Relaxed structures from a DFT study of these cases:
- an O vacancy with added H and F near the interface of amorphous Al2O3 on amorphous InGaZnO4
- an O vacancy near the interface of amorphous Al2O3 on amorphous InGaZnO4

They can include metastable forms and reference structures, such as a clean host or a free molecule. Learned potentials proposed many of the starting structures, and made any amorphous part.

A periodic cell (Al52FGa20HIn20O157Zn20), relaxed in r2SCAN:
271
Lattice="11 0 0 0 11 0 0 0 25.6374" pbc="T T T"
H 9.093 7.689 0.024
O 0.159 9.771 0.166
Ga 8.353 3.763 0.288
O 7.428 9.592 0.253
In 2.634 3.924 0.533
O 5.723 7.194 0.627
Zn 6.82 0.316 0.663
Zn 3.499 0.5 0.669
O 1.381 7.697 1.048
Ga 5.72 5.314 1.074
O 9.084 5.327 1.062
In 3.609 7.521 1.08
In 9.246 9.065 1.131
O 5.809 3.227 1.169
O 3.864 5.396 1.341
In 0.068 6.076 1.289
O 9.101 2.661 1.599
Zn 0.026 2.788 1.612
O 3.285 9.773 1.598
O 0.366 0.827 1.711
O 3.039 2.154 1.651
Zn 1.387 9.598 1.805
O 0.964 4.356 2.238
O 5.755 0.3 2.357
Ga 5.817 2.125 2.582
O 9.661 7.479 2.61
O 8.79 10.545 2.555
O 6.438 5.559 2.857
Zn 8.484 5.788 2.926
Ga 10.379 0.237 3.141
O 4.337 7.69 3.089
Ga 2.874 2.001 3.464
Zn 8.885 2.855 3.506
O 0.42 9.672 3.521
In 4.28 9.869 3.47
O 1.083 6.671 3.632
O 7.188 2.06 3.814
O 4.612 2.688 3.897
Zn 5.022 4.701 3.98
Ga 1.373 4.83 4.003
Ga 10.761 7.926 4.015
O 2.925 0.334 4.17
In 7.388 10.914 4.187
O 9.349 4.54 4.258
Zn 2.903 7.095 4.262
In 6.066 7.327 4.324
O 1.692 2.971 4.436
O 10.135 1.446 4.501
O 6.029 9.392 4.469
O 3.23 5.176 4.573
Zn 1.625 10.159 5.045
O 7.936 6.904 5.078
O 2.969 8.796 5.132
Ga 5.716 2.417 5.524
O 6.189 4.217 5.531
O 8.788 10.055 5.538
Zn 0.136 2.925 5.685
O 10.695 8.088 5.806
O 0.859 4.897 5.899
O 6.609 0.902 5.973
In 8.292 4.981 5.976
O 5.062 6.808 6.131
In 2.801 4.022 6.391
In 9.789 0.534 6.548
O 4.141 2.306 6.594
In 8.704 8.23 6.657
O 0.851 10.731 6.736
Zn 0.306 6.5 6.793
In 3.886 8.275 6.949
O 9.716 2.622 7.036
Zn 2.732 0.91 7.112
O 1.492 2.517 7.207
O 4.149 10.379 7.32
Zn 5.654 5.384 7.384
O 9.428 6.268 7.421
O 1.763 7.654 7.626
In 6.356 10.812 7.694
O 7.426 4.425 7.803
O 7.035 8.801 7.817
Ga 0.818 9.264 7.891
O 4.001 4.495 8.034
O 8.433 0.404 8.195
In 8.075 2.549 8.525
Ga 4.398 2.701 8.565
O 10.112 9.005 8.588
O 6.064 1.874 8.652
In 0.241 3.043 8.821
Zn 8.528 5.504 9.048
O 3.321 1.153 9.12
O 4.196 8.309 9.062
Ga 3.869 10.202 9.231
O 5.928 6.097 9.277
O 1.946 9.745 9.347
O 10.94 1.089 9.503
Zn 2.253 7.588 9.593
O 9.434 3.8 9.658
In 6.304 8.135 9.671
O 5.686 10.387 9.829
O 1.693 3.894 10.016
Zn 1.637 0.505 10.103
Ga 9.984 7.894 10.122
In 9.339 10.965 10.073
O 8.314 7.064 10.232
Ga 4.692 5.272 10.344
O 4.531 3.406 10.391
O 0.482 6.912 10.374
Zn 6.083 1.275 10.561
O 8.032 1.538 10.605
O 3.199 6.391 10.769
Ga 2.874 2.998 11.204
O 9.758 9.357 11.294
In 1.199 5.319 11.603
O 2.168 1.387 11.687
In 9.18 2.865 11.739
O 3.392 9.354 11.806
O 5.434 5.918 12.02
Zn 7.526 6.29 11.977
Ga 4.226 7.498 11.969
O 5.903 8.471 11.958
O 5.196 1.217 12.239
O 10.961 3.662 12.266
O 8.114 4.547 12.396
Zn 5.011 10.317 12.372
O 2.83 4.223 12.549
O 10.103 1.035 12.711
Ga 0.922 1.253 13.019
Ga 9.804 8.942 13.103
O 8.31 7.755 13.217
Ga 2.296 9.12 13.305
Zn 4.35 4.888 13.434
O 0.552 8.28 13.402
O 3.259 7.358 13.5
O 0.576 5.619 13.629
Ga 5.929 2.03 13.676
O 7.786 2.18 13.74
Ga 6.697 8.438 13.769
O 1.532 10.747 13.893
O 5.871 3.833 14.014
Al 0.07 3.995 14.062
Al 7.744 4.063 14.051
O 6.257 10.194 14.051
O 0.964 2.484 14.332
Al 0.654 6.99 14.636
O 9.5 9.942 14.596
In 9.313 1.073 14.767
O 9.431 3.796 14.83
O 7.468 5.589 15.024
O 3.132 9.245 15.091
O 5.741 7.615 15.218
O 4.131 5.706 15.337
Al 3.651 7.519 15.318
O 5.321 1.451 15.364
O 10.215 7.247 15.603
Al 1.958 10.446 15.633
O 1.98 6.788 15.735
Al 6.188 10.931 15.657
O 3.078 3.411 15.813
Al 5.832 5.704 15.822
O 0.67 4.274 16.038
Al 8.651 6.5 16.032
Al 1.416 2.527 16.07
Al 2.453 5.058 16.074
Al 9.842 8.984 16.07
O 7.828 0.318 16.206
O 2.257 1.005 16.297
O 8.193 8.253 16.349
Al 4.604 2.769 16.395
O 0.486 9.669 16.364
O 10.534 1.878 16.475
Al 9.819 3.583 16.651
O 5.75 4.111 16.765
O 5.539 9.755 16.788
Al 6.525 8.228 16.932
O 8.074 2.813 17.229
O 8.929 5.155 17.178
O 3.959 7.671 17.29
O 6.651 6.401 17.361
Al 7.285 4.328 17.614
O 2.739 10.174 17.695
Al 7.896 1.155 17.763
O 2.513 5.217 17.848
Al 4.198 9.318 17.841
O 4.308 1.941 17.91
O 1.548 2.6 18.039
Al 2.641 1.069 18.13
Al 0.997 9.596 18.078
Al 2.729 6.882 18.329
O 10.322 3.53 18.475
O 10.184 9.103 18.541
O 6.492 0.531 18.646
Al 10.881 1.802 18.603
O 1.375 7.961 18.575
O 9.318 0.819 18.745
Al 1.158 4.31 18.657
O 6.757 8.508 18.712
O 0.871 0.228 18.803
O 0.125 5.761 18.899
Al 7.208 6.788 19.142
Al 9.464 5.051 19.212
O 7.469 4.748 19.323
O 8.944 6.837 19.335
Al 10.692 7.45 19.283
Al 5.122 1.519 19.456
O 4.56 9.355 19.624
Al 9.474 10.308 19.644
Al 6.392 9.97 19.802
O 3.345 0.913 19.874
O 3.449 6.743 19.943
O 5.942 6.391 20.332
O 0.439 1.952 20.408
O 5.988 2.805 20.435
O 1.867 4.246 20.36
O 8.004 10.172 20.529
Al 0.971 0.24 20.686
Al 4.845 7.772 20.717
Al 6.136 4.624 20.77
O 2.067 9.797 20.809
O 5.57 0.357 20.878
O 9.783 4.685 20.933
Al 3.755 10.493 20.93
O 0.086 7.502 21.023
Al 2.932 5.486 21.066
O 10.455 10.383 21.06
Al 1.274 2.999 21.496
O 6.211 8.777 21.451
O 4.363 4.565 21.61
Al 1.673 8.213 21.738
Al 6.596 1.669 21.802
Al 0.025 5.794 21.836
O 3.617 8.264 21.977
O 8.254 2.347 22.243
O 1.809 6.308 22.159
Al 7.609 9.593 22.157
O 7.147 4.83 22.291
Al 8.853 4.218 22.387
O 0.968 0.576 22.492
O 2.679 2.473 22.533
O 0.439 4.003 22.667
O 3.849 10.949 22.74
Al 10.626 10.271 22.841
Al 4.139 3.38 22.909
O 7 0.103 23.011
O 9.637 5.907 23.038
O 9.108 9.059 23.017
O 5.601 2.396 23.116
O 0.916 9.029 23.219
Al 2.442 0.847 23.308
O 4.972 6.385 23.576
Al 4.181 7.901 23.586
Al 6.547 5.757 23.686
Al 5.338 10.842 23.714
Al 9.232 7.435 23.796
Al 8.667 1.698 23.857
O 7.486 7.222 24.072
O 9.966 0.505 24.157
O 9.322 3.509 24.209
O 5.36 9.131 24.195
Al 0.121 3.844 24.36
F 10.886 7.291 24.604
O 4.077 3.503 24.682
O 2.92 8.061 24.764
O 2.092 0.397 24.949
Al 1.198 8.465 24.916
Al 5.701 2.649 25.014
O 6.737 4.646 25.116
O 5.128 0.829 25.201
O 7.474 1.966 25.176
Al 6.552 8.269 25.186
O 0.561 2.453 25.331
O 1.017 5.018 25.301
Al 0.375 0.637 25.473

A periodic cell (Al52FGa20HIn20O157Zn20), relaxed in r2SCAN:
271
Lattice="11 0 0 0 11 0 0 0 25.6374" pbc="T T T"
Ga 8.398 3.746 0.191
O 0.297 9.902 0.16
O 7.537 9.486 0.266
In 2.589 3.923 0.484
Zn 6.904 0.228 0.725
Zn 3.558 0.526 0.686
O 5.749 7.142 0.653
O 1.383 7.739 0.976
In 9.393 9.03 1.032
Ga 5.714 5.248 1.088
O 9.059 5.306 1.074
In 3.639 7.493 1.079
O 5.798 3.179 1.174
In 0.01 6.142 1.208
O 3.856 5.372 1.315
O 3.058 2.181 1.641
O 9.063 2.654 1.558
Zn 10.969 2.895 1.593
O 3.323 9.783 1.589
O 0.377 0.951 1.692
Zn 1.436 9.67 1.823
O 0.932 4.436 2.201
O 5.778 0.265 2.361
O 8.804 10.545 2.459
Ga 5.809 2.096 2.589
O 9.644 7.494 2.592
O 6.425 5.521 2.871
Zn 8.48 5.771 2.92
Ga 10.362 0.289 3.067
O 4.329 7.688 3.085
Ga 2.848 2.016 3.442
Zn 8.855 2.87 3.463
O 0.404 9.714 3.483
In 4.28 9.866 3.485
O 1.095 6.727 3.612
O 7.191 2.038 3.803
O 4.603 2.664 3.899
Zn 5.012 4.676 3.99
Ga 1.362 4.872 3.963
Ga 10.752 7.959 3.987
O 2.9 0.339 4.131
In 7.398 10.891 4.145
O 9.348 4.524 4.26
Zn 2.904 7.108 4.274
In 6.061 7.306 4.306
O 1.666 3.003 4.397
O 10.116 1.456 4.466
O 6.037 9.37 4.461
O 3.223 5.183 4.555
Zn 1.605 10.176 5.026
O 7.927 6.883 5.068
O 2.964 8.82 5.125
Ga 5.69 2.394 5.527
O 6.177 4.192 5.541
O 8.786 10.052 5.503
Zn 0.096 2.973 5.639
O 10.683 8.109 5.782
O 6.574 0.869 5.939
O 0.85 4.926 5.863
In 8.284 4.965 5.975
O 5.048 6.81 6.122
In 2.779 4.026 6.364
In 9.774 0.558 6.491
O 4.111 2.299 6.589
In 8.688 8.229 6.629
O 0.838 10.746 6.722
Zn 0.297 6.521 6.767
In 3.877 8.283 6.944
O 9.686 2.646 7.001
Zn 2.695 0.92 7.112
O 1.457 2.534 7.175
O 4.13 10.385 7.314
Zn 5.636 5.385 7.38
O 9.425 6.278 7.409
O 1.75 7.671 7.615
In 6.34 10.812 7.677
O 7.415 4.441 7.809
O 7.034 8.806 7.813
Ga 0.807 9.282 7.883
O 3.978 4.496 8.012
O 8.423 0.418 8.145
In 8.064 2.556 8.512
O 6.051 1.879 8.636
Ga 4.381 2.708 8.553
O 10.101 9.022 8.585
In 0.231 3.049 8.804
Zn 8.534 5.51 9.039
O 3.299 1.164 9.114
O 4.181 8.319 9.058
Ga 3.855 10.213 9.221
O 5.904 6.105 9.27
O 1.931 9.755 9.344
O 10.932 1.098 9.498
O 9.428 3.8 9.648
Zn 2.241 7.592 9.585
In 6.292 8.138 9.664
O 5.675 10.393 9.816
O 1.682 3.888 10.013
In 9.332 10.942 10.003
Zn 1.621 0.509 10.114
Ga 9.976 7.893 10.112
O 8.306 7.064 10.225
Ga 4.681 5.278 10.348
O 4.521 3.413 10.378
O 0.472 6.91 10.366
Zn 6.083 1.274 10.549
O 8.036 1.52 10.58
O 3.188 6.4 10.769
Ga 2.869 2.996 11.198
O 9.756 9.366 11.273
In 1.19 5.314 11.598
O 2.163 1.387 11.697
In 9.174 2.848 11.73
O 3.38 9.364 11.814
O 5.428 5.924 12.019
Zn 7.525 6.284 11.975
Ga 4.216 7.508 11.967
O 5.891 8.481 11.956
O 5.194 1.224 12.23
O 10.949 3.664 12.263
O 8.11 4.537 12.394
Zn 5.003 10.325 12.373
O 2.831 4.225 12.54
O 10.103 1.051 12.732
Ga 0.922 1.256 13.034
Ga 9.795 8.952 13.076
O 8.302 7.762 13.2
Ga 2.288 9.128 13.315
Zn 4.346 4.895 13.434
O 0.543 8.283 13.395
O 3.258 7.362 13.502
O 0.576 5.609 13.632
Ga 5.917 2.035 13.675
O 7.771 2.178 13.734
Ga 6.691 8.442 13.766
O 1.518 10.748 13.914
O 5.864 3.838 14.027
Al 0.053 3.989 14.058
Al 7.742 4.06 14.053
O 6.253 10.198 14.056
O 0.961 2.493 14.344
Al 0.646 6.989 14.626
O 9.48 9.956 14.562
In 9.312 1.099 14.775
O 9.425 3.767 14.837
O 7.471 5.592 15.023
O 3.113 9.242 15.102
O 5.746 7.615 15.223
O 4.133 5.704 15.342
Al 3.649 7.516 15.314
O 5.323 1.457 15.371
O 10.201 7.25 15.582
O 1.973 6.784 15.727
Al 1.939 10.441 15.66
Al 6.199 10.941 15.66
O 3.071 3.41 15.823
Al 5.838 5.698 15.826
Al 9.823 8.988 16.012
Al 1.401 2.529 16.085
O 0.657 4.274 16.064
Al 2.442 5.056 16.069
Al 8.645 6.501 16.051
O 7.84 0.327 16.219
O 2.238 1.007 16.31
Al 4.606 2.78 16.4
O 8.193 8.266 16.357
O 0.442 9.68 16.383
O 10.533 1.887 16.507
Al 9.822 3.591 16.68
O 5.762 4.115 16.788
O 5.543 9.764 16.788
Al 6.522 8.229 16.942
O 8.948 5.148 17.168
O 8.081 2.818 17.262
O 3.965 7.677 17.268
O 6.679 6.397 17.37
Al 7.309 4.347 17.636
O 2.703 10.163 17.677
Al 7.909 1.159 17.781
O 2.502 5.223 17.839
Al 4.179 9.332 17.81
O 4.287 1.943 17.909
Al 2.624 1.061 18.142
O 1.537 2.595 18.064
Al 0.964 9.589 18.099
Al 2.739 6.885 18.306
O 10.315 3.537 18.547
O 1.37 7.938 18.549
O 6.489 0.546 18.65
O 10.217 9.111 18.636
Al 10.885 1.806 18.652
Al 1.193 4.3 18.689
O 6.751 8.508 18.724
O 0.874 0.227 18.846
O 9.321 0.832 18.789
O 0.175 5.719 19.085
Al 7.25 6.809 19.163
Al 9.487 5.044 19.334
O 8.993 6.822 19.267
Al 10.721 7.445 19.324
Al 5.107 1.532 19.443
O 7.51 4.755 19.359
O 4.535 9.381 19.582
Al 9.496 10.324 19.695
Al 6.377 9.99 19.799
O 3.346 0.895 19.88
O 3.505 6.738 19.893
O 2 4.19 20.331
O 5.99 2.834 20.414
O 5.983 6.42 20.359
O 0.463 1.948 20.473
O 8.001 10.14 20.513
Al 0.985 0.225 20.737
Al 4.844 7.794 20.679
Al 6.165 4.656 20.789
O 5.568 0.397 20.877
O 2.075 9.774 20.85
Al 3.772 10.471 20.942
Al 3.007 5.477 21.021
O 9.71 4.777 21.13
O 0.108 7.532 21.057
O 10.45 10.414 21.133
O 6.075 8.915 21.43
Al 1.369 3.007 21.494
O 4.424 4.585 21.635
Al 6.55 1.677 21.745
F 8.211 7.568 21.799
Al 1.699 8.183 21.766
Al 0.132 5.82 21.912
O 3.633 8.24 21.979
O 1.907 6.314 22.097
Al 7.663 9.39 22.071
O 8.245 2.198 22.236
O 7.186 4.77 22.324
Al 8.778 3.932 22.384
O 2.762 2.436 22.49
O 1.045 0.49 22.554
O 0.577 4.048 22.639
O 3.902 10.901 22.77
Al 4.182 3.38 22.915
Al 10.658 10.277 22.918
O 7.084 0.059 23.042
O 5.63 2.368 23.113
O 9.121 9.264 23.183
Al 2.524 0.86 23.319
Al 9.132 7.492 23.333
O 0.855 8.892 23.302
O 10.26 6.229 23.389
O 5.089 6.406 23.587
Al 4.266 7.901 23.568
Al 6.631 5.709 23.737
Al 5.402 10.787 23.727
Al 8.408 1.216 23.76
O 9.312 3.787 24.128
O 9.996 0.548 24.181
O 7.654 7.096 24.248
O 5.49 9.081 24.188
Al 0.088 4.088 24.304
O 4.091 3.467 24.679
O 3.027 8.143 24.766
O 2.145 0.553 24.975
Al 5.733 2.62 25.027
Al 1.331 8.589 24.973
O 7.51 1.904 25.138
O 6.713 4.555 25.12
O 5.2 0.772 25.213
Al 6.624 8.178 25.215
O 0.543 2.643 25.299
O 1.079 5.181 25.267
Al 0.411 0.801 25.457
H 9.908 7.7 25.523

A periodic cell (Al52FGa20HIn20O157Zn20, charge +2), relaxed in r2SCAN:
271
Lattice="11 0 0 0 11 0 0 0 25.6374" pbc="T T T"
Ga 8.373 3.668 0.165
O 7.637 9.459 0.253
O 0.267 9.822 0.289
In 2.656 3.952 0.45
O 5.803 7.152 0.642
Zn 6.822 0.171 0.651
Zn 3.637 0.509 0.678
O 8.96 5.323 0.944
In 10.917 6.004 0.98
O 1.36 7.537 1.003
Ga 5.752 5.256 1.059
In 3.693 7.518 1.093
O 5.832 3.195 1.166
In 9.409 9.174 1.243
O 3.89 5.393 1.303
O 3.32 9.701 1.546
O 3.01 2.19 1.578
O 9.126 2.695 1.568
Zn 0.045 2.839 1.578
O 0.389 0.874 1.728
Zn 1.525 10.097 1.924
O 5.54 0.302 2.136
O 0.9 4.485 2.174
O 9.703 7.48 2.506
Ga 5.809 2.059 2.556
H 1.43 7.112 2.601
O 8.793 10.587 2.658
O 6.454 5.545 2.848
Zn 8.474 5.706 2.823
O 4.414 7.703 3.102
Ga 10.376 0.35 3.198
Ga 2.877 1.997 3.391
In 4.364 9.876 3.431
Zn 8.812 2.853 3.47
O 0.387 9.731 3.506
O 1.265 6.87 3.558
O 7.155 1.947 3.797
O 2.814 0.255 3.907
O 4.61 2.635 3.875
Ga 1.414 4.821 3.91
Zn 5.065 4.662 3.959
Ga 10.726 7.993 3.958
O 9.276 4.556 4.199
O 1.675 2.958 4.343
In 6.176 7.379 4.278
O 6.169 9.463 4.371
O 10.054 1.56 4.483
O 3.238 5.142 4.49
Zn 3.177 7.068 4.494
In 7.598 10.95 4.471
Zn 1.658 10.107 5.029
O 7.991 6.976 5.119
O 3.095 8.85 5.166
Ga 5.7 2.379 5.532
O 6.183 4.179 5.517
Zn 0.07 2.857 5.625
O 0.836 4.92 5.728
O 10.753 8.035 5.728
O 8.98 10.153 5.814
In 8.297 5.016 5.952
O 5.028 6.8 6.022
O 6.658 0.943 6.103
In 2.759 3.966 6.297
O 4.087 2.248 6.536
In 8.783 8.24 6.741
Zn 0.353 6.476 6.759
O 1.005 10.688 6.761
In 4.032 8.319 7.002
In 9.953 0.464 7.1
Zn 2.716 0.874 7.139
O 1.43 2.531 7.143
O 9.697 2.588 7.107
Zn 5.625 5.367 7.347
O 9.491 6.236 7.394
O 4.212 10.389 7.412
O 1.861 7.584 7.587
O 7.43 4.473 7.775
O 6.992 8.789 7.806
In 6.373 10.842 7.839
O 3.951 4.479 7.929
Ga 0.931 9.18 7.873
O 10.192 8.911 8.445
O 8.367 0.389 8.501
In 8.017 2.593 8.547
Ga 4.33 2.716 8.517
O 6.005 1.927 8.648
In 0.218 3.092 8.785
Zn 8.544 5.543 9.019
O 3.264 1.184 9.098
O 4.224 8.298 9.116
O 10.867 1.012 9.246
O 5.896 6.083 9.242
Ga 3.859 10.187 9.326
O 1.957 9.718 9.367
Zn 2.27 7.516 9.575
O 9.439 3.861 9.654
In 6.331 8.117 9.685
Zn 1.561 0.522 9.992
O 1.653 3.913 10.007
O 5.639 10.447 9.955
Ga 10 7.951 10.07
O 8.322 7.1 10.2
O 4.49 3.41 10.357
Ga 4.706 5.27 10.363
O 0.476 6.928 10.363
In 9.315 0.239 10.479
Zn 5.959 1.454 10.585
O 7.893 1.796 10.677
O 3.192 6.359 10.787
Ga 2.835 3 11.179
O 9.755 9.374 11.263
O 2.086 1.387 11.59
In 1.196 5.34 11.621
In 9.145 3.073 11.717
O 3.427 9.349 11.778
O 5.43 5.905 12.021
Zn 7.515 6.381 11.987
Ga 4.234 7.496 11.966
O 5.935 8.437 11.965
O 5.142 1.247 12.284
O 10.98 3.651 12.295
Zn 5.078 10.325 12.285
O 10.071 1.015 12.404
O 8.121 4.673 12.476
O 2.805 4.181 12.563
Ga 0.862 1.238 12.927
Ga 9.818 8.944 13.072
O 8.318 7.792 13.236
Ga 2.304 9.124 13.262
Zn 4.343 4.857 13.427
O 0.553 8.277 13.379
O 3.25 7.363 13.485
O 0.558 5.611 13.639
Ga 5.946 2.023 13.697
O 7.816 2.199 13.744
Ga 6.698 8.457 13.797
O 1.494 10.747 13.819
O 5.878 3.829 14.025
O 6.268 10.213 14.05
Al 0.042 3.991 14.1
Al 7.728 4.093 14.092
O 0.733 2.343 14.354
O 9.521 10.015 14.537
Al 0.644 6.999 14.625
In 9.316 1.129 14.802
O 9.403 3.806 14.873
O 7.449 5.603 15.067
O 3.085 9.248 15.071
O 5.725 7.62 15.226
O 4.115 5.697 15.319
Al 3.628 7.521 15.302
O 5.339 1.46 15.388
O 10.199 7.274 15.578
Al 1.897 10.449 15.565
O 1.966 6.778 15.725
Al 6.193 10.935 15.666
O 3.043 3.378 15.767
Al 5.806 5.715 15.838
O 0.665 4.243 15.998
Al 2.442 5.041 16.042
Al 8.652 6.513 16.044
Al 9.813 9.016 16.008
Al 1.372 2.494 16.067
O 7.838 0.322 16.222
O 2.215 0.977 16.283
O 8.177 8.277 16.326
O 0.449 9.684 16.349
Al 4.582 2.774 16.389
O 10.498 1.88 16.544
Al 9.786 3.587 16.698
O 5.72 4.124 16.787
O 5.532 9.759 16.792
Al 6.513 8.23 16.931
O 8.942 5.177 17.205
O 8.056 2.835 17.252
O 3.954 7.668 17.267
O 6.652 6.403 17.383
Al 7.27 4.362 17.621
O 2.721 10.165 17.719
Al 7.891 1.17 17.776
O 2.493 5.203 17.816
Al 4.179 9.315 17.827
O 4.261 1.934 17.898
O 1.528 2.575 18.039
Al 2.615 1.036 18.121
Al 0.978 9.578 18.059
Al 2.727 6.867 18.301
O 10.32 3.531 18.524
O 1.369 7.938 18.548
O 6.467 0.542 18.638
Al 10.872 1.787 18.623
O 10.195 9.09 18.57
Al 1.173 4.291 18.663
O 6.761 8.512 18.711
O 0.853 0.197 18.829
O 9.301 0.83 18.778
O 0.149 5.73 19.01
Al 7.229 6.805 19.151
O 7.482 4.751 19.339
Al 9.466 5.049 19.275
Al 10.715 7.446 19.311
Al 5.086 1.515 19.426
O 8.962 6.839 19.37
O 4.562 9.353 19.622
Al 9.488 10.305 19.644
Al 6.387 9.984 19.762
O 3.345 0.876 19.879
O 3.488 6.729 19.903
O 1.974 4.186 20.313
O 5.969 2.821 20.379
O 5.978 6.407 20.361
O 0.463 1.903 20.45
O 7.994 10.175 20.492
Al 0.971 0.185 20.715
Al 4.85 7.768 20.704
Al 6.159 4.638 20.753
O 5.59 0.363 20.895
O 2.065 9.739 20.871
Al 3.747 10.454 20.932
O 9.732 4.712 21.032
Al 2.993 5.459 21.021
O 0.121 7.494 21.045
O 10.444 10.358 21.087
Al 1.377 2.963 21.446
O 6.191 8.793 21.464
O 4.412 4.561 21.621
Al 6.562 1.703 21.699
Al 0.102 5.758 21.848
Al 1.695 8.132 21.782
O 3.641 8.219 22
O 1.88 6.263 22.119
Al 7.613 9.579 22.093
O 8.249 2.206 22.184
Al 8.812 3.963 22.342
O 7.198 4.774 22.279
O 2.736 2.386 22.499
O 1.009 0.422 22.558
O 0.533 3.956 22.585
O 3.881 10.876 22.75
Al 4.168 3.339 22.88
O 9.079 9.046 22.935
Al 10.639 10.179 22.854
O 7.115 0.072 23.069
O 5.641 2.363 23.078
O 10.059 6.024 23.243
Al 2.487 0.797 23.327
O 0.793 8.802 23.369
O 5.06 6.399 23.61
Al 9.268 7.454 23.649
Al 4.258 7.905 23.599
Al 8.465 1.309 23.748
Al 6.602 5.694 23.681
Al 5.388 10.81 23.679
O 9.308 3.578 24.098
O 7.607 7.115 24.12
O 9.945 0.384 24.163
Al 0.091 3.85 24.242
O 5.486 9.112 24.21
O 4.102 3.464 24.645
O 3.013 8.129 24.798
O 2.131 0.408 24.989
Al 5.745 2.643 24.994
O 5.193 0.803 25.135
O 7.513 1.89 25.149
O 6.709 4.531 25.059
Al 1.321 8.548 25.071
O 1.047 5.005 25.164
Al 6.65 8.185 25.181
O 0.498 2.472 25.278
F 9.973 7.712 25.265
Al 0.386 0.679 25.432
